Relaxed structures: AgHg2GaSe3S

In AgHg2GaSe3S, every Ag atom was replaced by Na, Cu or Au. Each began in the structure of AgHg2GaSe3S, and the atoms and the lattice relaxed within its symmetry.

NaHg2GaSe3S (Cm), relaxed in PBEsol (VASP):
{"group": "Cm", "cell": {"a": 8.936, "b": 8.799, "c": 6.956, "beta": 128.55}, "sites": [["Ga", "2a", 0.4939, 0, 0.0011], ["Hg", "4b", 0.4912, 0.2494, 0.4924], ["Na", "2a", 0.0346, 0, 0.0268], ["S", "2a", 0.4109, 0, 0.2506], ["Se", "2a", 0.3351, 0.5, 0.2203], ["Se", "4b", 0.3716, 0.2282, 0.7583]]}

CuHg2GaSe3S (Cm), relaxed in PBEsol (VASP):
{"group": "Cm", "cell": {"a": 8.063, "b": 8.126, "c": 7.128, "beta": 124.2}, "sites": [["Cu", "2a", 0.4782, 0.5, 0.9885], ["Ga", "2a", 0.0066, 0.5, 0.9978], ["Hg", "4b", 0.0069, 0.2556, 0.5074], ["S", "2a", 0.1404, 0.5, 0.7822], ["Se", "2a", 0.1392, 0, 0.7845], ["Se", "4b", 0.1108, 0.2454, 0.2161]]}

AuHg2GaSe3S (Cm), unstable to distortion according to a learned potential, relaxed in PBEsol (VASP):
{"group": "Cm", "cell": {"a": 8.45, "b": 8.288, "c": 7.124, "beta": 125.33}, "sites": [["Au", "2a", 0.0569, 0, 0.9947], ["Ga", "2a", 0.4999, 0, 0.0103], ["Hg", "4b", 0.4779, 0.259, 0.4956], ["S", "2a", 0.3986, 0, 0.2505], ["Se", "2a", 0.3491, 0.5, 0.2038], ["Se", "4b", 0.3699, 0.2434, 0.7748]]}

NaHg2GaSe3S (Cm), held on the lattice of AgHg2GaSe3S, relaxed in r2SCAN (VASP):
{"group": "Cm", "cell": {"a": 8.527, "b": 8.525, "c": 7.145, "beta": 125.93}, "sites": [["Ga", "2a", 0.498, 0, 0.0015], ["Hg", "4b", 0.4781, 0.252, 0.4904], ["Na", "2a", 0.0419, 0, 0.0156], ["S", "2a", 0.4207, 0, 0.2566], ["Se", "2a", 0.3451, 0.5, 0.2157], ["Se", "4b", 0.3691, 0.2302, 0.7649]]}

NaHg2GaSe3S (Cm), held on the lattice of AgHg2GaSe3S, relaxed in PBEsol (VASP):
{"group": "Cm", "cell": {"a": 8.413, "b": 8.427, "c": 7.122, "beta": 125.55}, "sites": [["Ga", "2a", 0, 0.5, 0.0017], ["Hg", "4b", 0.467, 0.2554, 0.4875], ["Na", "2a", 0.0559, 0, 0.0117], ["S", "2a", 0.4372, 0, 0.2725], ["Se", "2a", 0.3501, 0.5, 0.2098], ["Se", "4b", 0.3614, 0.2318, 0.7646]]}
